Relaxed crystal structures

ZnTi5N6 (C2/m), relaxed in r2SCAN+rVV10:
{"group": "C2/m", "cell": {"a": 5.19, "b": 8.977, "c": 5.191, "beta": 109.66}, "sites": [["Zn", "2a", 0, 0, 0], ["Ti", "2d", 0, 0.5, 0.5], ["Ti", "4g", 0, 0.3343, 0], ["Ti", "4h", 0, 0.162, 0.5], ["N", "4i", 0.253, 0, 0.7506], ["N", "8j", 0.2462, 0.3312, 0.7441]]}

Ti4PdZn (P4/mmm), relaxed in r2SCAN+rVV10:
{"group": "P4/mmm", "cell": {"a": 3.06, "c": 10.142}, "sites": [["Ti", "2g", 0, 0, 0.3367], ["Ti", "2h", 0.5, 0.5, 0.1643], ["Pd", "1a", 0, 0, 0], ["Zn", "1d", 0.5, 0.5, 0.5]]}

Ti3Tc2Zn (P4/mmm), relaxed in r2SCAN+rVV10:
{"group": "P4/mmm", "cell": {"a": 3.132, "c": 9.133}, "sites": [["Ti", "1a", 0, 0, 0], ["Ti", "2g", 0, 0, 0.3232], ["Tc", "2h", 0.5, 0.5, 0.1715], ["Zn", "1d", 0.5, 0.5, 0.5]]}

Ti3Tc2Zn (P-3m1), relaxed in r2SCAN+rVV10:
{"group": "P-3m1", "cell": {"a": 4.366, "c": 5.358}, "sites": [["Zn", "1a", 0, 0, 0], ["Tc", "2d", "1/3", "2/3", 0.3241], ["Ti", "1b", 0, 0, 0.5], ["Ti", "2d", "1/3", "2/3", 0.82]]}

Ti4Zn3Al (Pmmm), relaxed in r2SCAN+rVV10:
{"group": "Pmmm", "cell": {"a": 3.954, "b": 3.947, "c": 7.904}, "sites": [["Ti", "1a", 0, 0, 0], ["Ti", "1c", 0, 0, 0.5], ["Ti", "2r", 0, 0.5, 0.2466], ["Zn", "1f", 0.5, 0.5, 0], ["Zn", "2s", 0.5, 0, 0.2503], ["Al", "1h", 0.5, 0.5, 0.5]]}

Ti2Zn3Al3 (Pmmm), relaxed in r2SCAN+rVV10:
{"group": "Pmmm", "cell": {"a": 3.904, "b": 3.927, "c": 7.717}, "sites": [["Ti", "2q", 0, 0, 0.2519], ["Zn", "1e", 0, 0.5, 0], ["Zn", "2t", 0.5, 0.5, 0.2477], ["Al", "1b", 0.5, 0, 0], ["Al", "1d", 0.5, 0, 0.5], ["Al", "1g", 0, 0.5, 0.5]]}

Ti3PdZn2 (P4mm), relaxed in r2SCAN+rVV10:
{"group": "P4mm", "cell": {"a": 3.184, "c": 9.045}, "sites": [["Ti", "1a", 0, 0, 0], ["Ti", "1a", 0, 0, 0.3387], ["Ti", "1b", 0.5, 0.5, 0.5221], ["Pd", "1b", 0.5, 0.5, 0.8433], ["Zn", "1a", 0, 0, 0.6874], ["Zn", "1b", 0.5, 0.5, 0.1694]]}

Ti3PdZn2 (P4/mmm), relaxed in r2SCAN+rVV10:
{"group": "P4/mmm", "cell": {"a": 2.812, "c": 11.576}, "sites": [["Pd", "1a", 0, 0, 0], ["Ti", "2h", 0.5, 0.5, 0.1671], ["Zn", "2g", 0, 0, 0.3331], ["Ti", "1d", 0.5, 0.5, 0.5]]}
